Relaxed structures: P6/mmm TaB2(0001) on I-42m Cu2WS4(001)

14 cells of TaB2(0001) on 4 of Cu2WS4(001), with [1-100] along [100]; the film is strained by +1.1% and +0.1% in the plane and −0.3% along its normal. The learned potential PET-MAD placed the film on the substrate, for up to three pairs of terminations. DFT then relaxed up to 6 Å on each side of the interface, with the rest of the substrate held and the rest of the film rigid, and the same atoms of each slab alone.

The interface (112 B, 32 Cu, 64 S, 56 Ta and 16 W atoms), relaxed in r2SCAN+rVV10:
280
Lattice="5.3975 0 0 0 21.5899 0 0 0 44.8" pbc="T T F"
S 1.407 1.408 6.99
S 3.988 3.987 6.99
S 1.407 6.806 6.99
S 3.988 9.384 6.99
S 1.407 12.203 6.99
S 3.988 14.782 6.99
S 1.407 17.601 6.99
S 3.988 20.18 6.99
Cu 2.697 0 8.289
Cu 0 2.694 8.293
W 2.698 2.698 8.277
Cu 2.697 5.398 8.289
Cu 0 8.092 8.293
W 2.698 8.096 8.277
Cu 2.697 10.795 8.289
Cu 0 13.489 8.293
W 2.698 13.493 8.277
Cu 2.697 16.193 8.289
Cu 0 18.887 8.293
W 2.698 18.891 8.277
S 3.982 1.41 9.576
S 1.409 3.984 9.576
S 3.982 6.808 9.576
S 1.409 9.381 9.576
S 3.982 12.205 9.576
S 1.409 14.779 9.576
S 3.982 17.602 9.576
S 1.409 20.176 9.576
S 1.288 1.288 12.108
S 4.109 4.109 12.108
S 1.288 6.686 12.108
S 4.109 9.507 12.108
S 1.288 12.083 12.108
S 4.109 14.904 12.108
S 1.288 17.48 12.108
S 4.109 20.302 12.108
W 0 0 13.397
Cu 2.699 0 13.397
Cu 0 2.699 13.397
W 0 5.397 13.397
Cu 2.699 5.397 13.397
Cu 0 8.096 13.397
W 0 10.795 13.397
Cu 2.699 10.795 13.397
Cu 0 13.494 13.397
W 0 16.192 13.397
Cu 2.699 16.192 13.397
Cu 0 18.891 13.397
S 4.109 1.288 14.685
S 1.288 4.109 14.685
S 4.109 6.686 14.685
S 1.288 9.507 14.685
S 4.109 12.083 14.685
S 1.288 14.904 14.685
S 4.109 17.48 14.685
S 1.288 20.302 14.685
S 1.411 1.411 17.16
S 3.987 3.987 17.16
S 1.411 6.808 17.16
S 3.987 9.384 17.16
S 1.411 12.206 17.16
S 3.987 14.782 17.16
S 1.411 17.603 17.16
S 3.987 20.179 17.16
Cu 2.699 0 18.449
Cu 0 2.699 18.449
W 2.699 2.699 18.449
Cu 2.699 5.397 18.449
Cu 0 8.096 18.449
W 2.699 8.096 18.449
Cu 2.699 10.795 18.449
Cu 0 13.494 18.449
W 2.699 13.494 18.449
Cu 2.699 16.192 18.449
Cu 0 18.891 18.449
W 2.699 18.891 18.449
S 3.987 1.411 19.737
S 1.411 3.987 19.737
S 3.987 6.808 19.737
S 1.411 9.384 19.737
S 3.987 12.206 19.737
S 1.411 14.782 19.737
S 3.987 17.603 19.737
S 1.411 20.179 19.737
S 4.358 20.468 21.603
Cu 3.36 11.401 21.84
S 1.308 1.656 22.059
S 1.218 11.863 22.314
Cu 2.712 0.027 22.448
S 4.316 3.856 22.408
S 1.069 6.542 22.448
S 1.032 17.201 22.513
S 4.164 9.403 22.568
Cu 4.999 13.359 22.571
S 3.74 15.178 22.568
Cu 0.079 19.099 22.942
Cu 2.677 5.175 23.035
W 0.079 0.196 23.097
W 5.295 10.779 23.918
W 0.059 5.113 24.038
W 4.708 16.68 24.004
Cu 0.351 7.966 24.08
Cu 4.668 2.48 24.174
Cu 2.127 16.018 24.152
S 3.59 0.404 24.643
S 1.866 3.541 24.602
S 3.648 6.612 24.62
S 1.942 9.653 24.615
S 3.758 12.509 24.602
S 3.687 18.697 24.573
S 1.04 14.108 24.68
S 1.025 20.328 24.668
Ta 0.066 0.377 26.331
Ta 0.16 15.763 26.333
Ta 2.816 1.94 26.397
Ta 2.814 5.009 26.361
Ta 2.808 8.057 26.426
Ta 0.164 9.589 26.41
Ta 2.882 11.076 26.398
Ta 0.104 12.66 26.41
Ta 2.836 14.187 26.352
Ta 2.869 17.283 26.444
Ta 0.076 18.835 26.424
Ta 2.797 20.372 26.358
Ta 0.155 3.485 26.453
Ta 0.06 6.522 26.46
B 3.72 0.344 27.938
B 1.928 0.355 27.921
B 1.015 1.885 27.92
B 4.601 1.904 27.947
B 3.699 3.445 27.945
B 1.038 11.133 27.942
B 1.964 12.664 27.934
B 4.665 14.21 27.943
B 1.939 15.738 27.949
B 3.74 15.739 27.934
B 1.024 17.293 27.929
B 1.028 20.402 27.939
B 4.638 20.404 27.93
B 1.908 3.439 28.001
B 1.024 4.984 27.973
B 4.61 4.984 27.977
B 1.931 6.52 27.952
B 3.729 6.526 28.015
B 1.036 8.053 27.976
B 4.606 8.062 27.971
B 1.912 9.59 28.009
B 3.712 9.589 27.977
B 4.624 11.116 27.979
B 3.744 12.679 27.977
B 1.063 14.206 27.963
B 4.618 17.288 27.984
B 1.922 18.835 27.957
B 3.72 18.856 27.962
Ta 0.132 0.349 29.603
Ta 2.821 1.877 29.605
Ta 0.122 3.428 29.608
Ta 2.823 4.968 29.629
Ta 0.133 6.513 29.625
Ta 2.822 8.055 29.632
Ta 0.123 9.592 29.623
Ta 2.833 11.146 29.625
Ta 0.152 12.671 29.616
Ta 2.847 14.224 29.611
Ta 0.134 15.756 29.611
Ta 2.835 17.303 29.608
Ta 0.129 18.851 29.603
Ta 2.836 20.391 29.598
B 1.93 0.342 31.252
B 3.729 0.342 31.252
B 1.03 1.884 31.252
B 4.628 1.884 31.252
B 1.93 3.426 31.252
B 3.729 3.426 31.252
B 1.03 4.968 31.252
B 4.628 4.968 31.252
B 1.93 6.511 31.252
B 3.729 6.511 31.252
B 1.03 8.053 31.252
B 4.628 8.053 31.252
B 1.93 9.595 31.252
B 3.729 9.595 31.252
B 1.03 11.137 31.252
B 4.628 11.137 31.252
B 1.93 12.679 31.252
B 3.729 12.679 31.252
B 1.03 14.221 31.252
B 4.628 14.221 31.252
B 1.93 15.763 31.252
B 3.729 15.763 31.252
B 1.03 17.305 31.252
B 4.628 17.305 31.252
B 1.93 18.848 31.252
B 3.729 18.848 31.252
B 1.03 20.39 31.252
B 4.628 20.39 31.252
Ta 0.131 0.342 32.903
Ta 2.829 1.884 32.903
Ta 0.131 3.426 32.903
Ta 2.829 4.968 32.903
Ta 0.131 6.511 32.903
Ta 2.829 8.053 32.903
Ta 0.131 9.595 32.903
Ta 2.829 11.137 32.903
Ta 0.131 12.679 32.903
Ta 2.829 14.221 32.903
Ta 0.131 15.763 32.903
Ta 2.829 17.305 32.903
Ta 0.131 18.848 32.903
Ta 2.829 20.39 32.903
B 1.928 0.342 34.536
B 3.729 0.341 34.536
B 1.03 1.883 34.536
B 4.627 1.884 34.536
B 1.928 3.426 34.536
B 3.729 3.425 34.536
B 1.03 4.968 34.536
B 4.627 4.968 34.536
B 1.928 6.51 34.536
B 3.729 6.51 34.536
B 1.03 8.052 34.536
B 4.627 8.052 34.536
B 1.928 9.594 34.536
B 3.729 9.594 34.536
B 1.03 11.136 34.536
B 4.627 11.137 34.536
B 1.928 12.679 34.536
B 3.729 12.678 34.536
B 1.03 14.221 34.536
B 4.627 14.221 34.536
B 1.928 15.763 34.536
B 3.729 15.763 34.536
B 1.03 17.305 34.536
B 4.627 17.305 34.536
B 1.928 18.847 34.536
B 3.729 18.847 34.536
B 1.03 20.389 34.536
B 4.627 20.389 34.536
Ta 0.131 0.339 36.164
Ta 2.829 1.881 36.164
Ta 0.131 3.423 36.164
Ta 2.829 4.965 36.164
Ta 0.131 6.508 36.164
Ta 2.829 8.05 36.164
Ta 0.131 9.592 36.164
Ta 2.829 11.134 36.164
Ta 0.131 12.676 36.164
Ta 2.829 14.218 36.164
Ta 0.131 15.761 36.164
Ta 2.829 17.303 36.164
Ta 0.131 18.845 36.164
Ta 2.829 20.387 36.164
B 1.929 0.341 37.785
B 3.731 0.339 37.784
B 1.032 1.881 37.784
B 4.628 1.883 37.785
B 1.929 3.425 37.785
B 3.731 3.423 37.784
B 1.032 4.965 37.784
B 4.628 4.967 37.785
B 1.929 6.509 37.785
B 3.731 6.508 37.784
B 1.032 8.05 37.784
B 4.628 8.051 37.785
B 1.929 9.593 37.785
B 3.731 9.592 37.784
B 1.032 11.134 37.784
B 4.628 11.135 37.785
B 1.929 12.678 37.785
B 3.731 12.676 37.784
B 1.032 14.218 37.784
B 4.628 14.22 37.785
B 1.929 15.762 37.785
B 3.731 15.76 37.784
B 1.032 17.302 37.784
B 4.628 17.304 37.785
B 1.929 18.846 37.785
B 3.731 18.845 37.784
B 1.032 20.387 37.784
B 4.628 20.388 37.785

The strained slab of P6/mmm TaB2(0001) alone (112 B and 56 Ta atoms), relaxed in r2SCAN+rVV10:
168
Lattice="5.3975 0 0 0 21.5899 0 0 0 25.6" pbc="T T F"
Ta 0.174 0.341 7.158
Ta 2.873 1.883 7.158
Ta 0.174 3.425 7.158
Ta 2.873 4.967 7.158
Ta 0.174 6.509 7.158
Ta 2.873 8.052 7.158
Ta 0.174 9.594 7.158
Ta 2.873 11.136 7.158
Ta 0.174 12.678 7.158
Ta 2.873 14.22 7.158
Ta 0.174 15.762 7.158
Ta 2.873 17.304 7.158
Ta 0.174 18.847 7.158
Ta 2.873 20.389 7.158
B 1.973 0.341 8.654
B 3.773 0.341 8.654
B 1.074 1.883 8.654
B 4.671 1.883 8.654
B 1.973 3.425 8.654
B 3.773 3.425 8.654
B 1.074 4.967 8.654
B 4.671 4.967 8.654
B 1.972 6.509 8.654
B 3.773 6.509 8.654
B 1.074 8.052 8.654
B 4.671 8.052 8.654
B 1.973 9.594 8.654
B 3.773 9.594 8.654
B 1.074 11.136 8.654
B 4.671 11.136 8.654
B 1.972 12.678 8.654
B 3.773 12.678 8.654
B 1.074 14.22 8.654
B 4.671 14.22 8.654
B 1.973 15.762 8.654
B 3.773 15.762 8.654
B 1.074 17.304 8.654
B 4.671 17.304 8.654
B 1.973 18.846 8.654
B 3.773 18.846 8.654
B 1.074 20.389 8.654
B 4.671 20.389 8.654
Ta 0.174 0.341 10.321
Ta 2.873 1.883 10.321
Ta 0.174 3.425 10.321
Ta 2.873 4.967 10.321
Ta 0.174 6.509 10.321
Ta 2.873 8.052 10.321
Ta 0.174 9.594 10.321
Ta 2.873 11.136 10.321
Ta 0.174 12.678 10.321
Ta 2.873 14.22 10.321
Ta 0.174 15.762 10.321
Ta 2.873 17.304 10.321
Ta 0.174 18.846 10.321
Ta 2.873 20.389 10.321
B 1.973 0.341 11.965
B 3.772 0.341 11.965
B 1.074 1.883 11.965
B 4.672 1.883 11.965
B 1.973 3.425 11.965
B 3.772 3.425 11.965
B 1.074 4.967 11.965
B 4.672 4.967 11.965
B 1.973 6.509 11.965
B 3.772 6.509 11.965
B 1.074 8.052 11.965
B 4.672 8.052 11.965
B 1.973 9.594 11.965
B 3.772 9.594 11.965
B 1.074 11.136 11.965
B 4.672 11.136 11.965
B 1.973 12.678 11.965
B 3.772 12.678 11.965
B 1.074 14.22 11.965
B 4.672 14.22 11.965
B 1.973 15.762 11.965
B 3.772 15.762 11.965
B 1.074 17.304 11.965
B 4.672 17.304 11.965
B 1.973 18.846 11.965
B 3.772 18.846 11.965
B 1.074 20.389 11.965
B 4.672 20.389 11.965
Ta 0.174 0.341 13.616
Ta 2.873 1.883 13.616
Ta 0.174 3.425 13.616
Ta 2.873 4.967 13.616
Ta 0.174 6.509 13.616
Ta 2.873 8.052 13.616
Ta 0.174 9.594 13.616
Ta 2.873 11.136 13.616
Ta 0.174 12.678 13.616
Ta 2.873 14.22 13.616
Ta 0.174 15.762 13.616
Ta 2.873 17.304 13.616
Ta 0.174 18.846 13.616
Ta 2.873 20.389 13.616
B 1.972 0.341 15.249
B 3.772 0.34 15.249
B 1.073 1.882 15.249
B 4.671 1.883 15.249
B 1.972 3.425 15.249
B 3.772 3.424 15.249
B 1.073 4.967 15.249
B 4.671 4.967 15.249
B 1.972 6.509 15.249
B 3.772 6.509 15.249
B 1.073 8.051 15.249
B 4.671 8.051 15.249
B 1.972 9.593 15.249
B 3.772 9.593 15.249
B 1.073 11.135 15.249
B 4.671 11.136 15.249
B 1.972 12.678 15.249
B 3.772 12.677 15.249
B 1.073 14.219 15.249
B 4.671 14.22 15.249
B 1.972 15.762 15.249
B 3.772 15.762 15.249
B 1.073 17.304 15.249
B 4.671 17.304 15.249
B 1.972 18.846 15.249
B 3.772 18.846 15.249
B 1.073 20.388 15.249
B 4.671 20.388 15.249
Ta 0.174 0.338 16.877
Ta 2.873 1.88 16.877
Ta 0.174 3.422 16.877
Ta 2.873 4.964 16.877
Ta 0.174 6.507 16.877
Ta 2.873 8.049 16.877
Ta 0.174 9.591 16.877
Ta 2.873 11.133 16.877
Ta 0.174 12.675 16.877
Ta 2.873 14.217 16.877
Ta 0.174 15.759 16.877
Ta 2.873 17.302 16.877
Ta 0.174 18.844 16.877
Ta 2.873 20.386 16.877
B 1.973 0.339 18.498
B 3.775 0.338 18.497
B 1.076 1.88 18.497
B 4.671 1.881 18.498
B 1.973 3.424 18.498
B 3.775 3.422 18.497
B 1.076 4.964 18.497
B 4.671 4.966 18.498
B 1.973 6.508 18.498
B 3.775 6.506 18.497
B 1.076 8.049 18.497
B 4.671 8.05 18.498
B 1.973 9.592 18.498
B 3.775 9.591 18.497
B 1.076 11.133 18.497
B 4.671 11.134 18.498
B 1.973 12.676 18.498
B 3.775 12.675 18.497
B 1.076 14.217 18.497
B 4.671 14.219 18.498
B 1.973 15.761 18.498
B 3.775 15.759 18.497
B 1.076 17.301 18.497
B 4.671 17.303 18.498
B 1.973 18.845 18.498
B 3.775 18.843 18.497
B 1.076 20.386 18.497
B 4.671 20.387 18.498
